Relaxed crystal structures

Li5TiP3 (Imm2), relaxed in r2SCAN:
{"group": "Imm2", "cell": {"a": 4.119, "b": 12.343, "c": 5.932}, "sites": [["Ti", "2b", 0, 0.5, 0.735], ["Li", "2b", 0, 0.5, 0.2286], ["Li", "4d", 0, 0.1792, 0.2162], ["Li", "4d", 0, 0.1637, 0.7122], ["P", "2a", 0, 0, 0.0043], ["P", "4d", 0, 0.344, 0.956]]}

K2TiP2 (Ibam), relaxed in r2SCAN:
{"group": "Ibam", "cell": {"a": 7.084, "b": 13.01, "c": 6.354}, "sites": [["K", "8j", 0.1475, 0.3481, 0], ["Ti", "4a", 0, 0, 0.25], ["P", "8j", 0.1792, 0.0961, 0]]}

K4TiSiP4 (I222), relaxed in r2SCAN:
{"group": "I222", "cell": {"a": 7.099, "b": 13.01, "c": 5.999}, "sites": [["K", "8k", 0.1525, 0.3515, 0.2508], ["Ti", "2a", 0, 0, 0], ["Si", "2c", 0, 0, 0.5], ["P", "8k", 0.1764, 0.098, 0.2636]]}
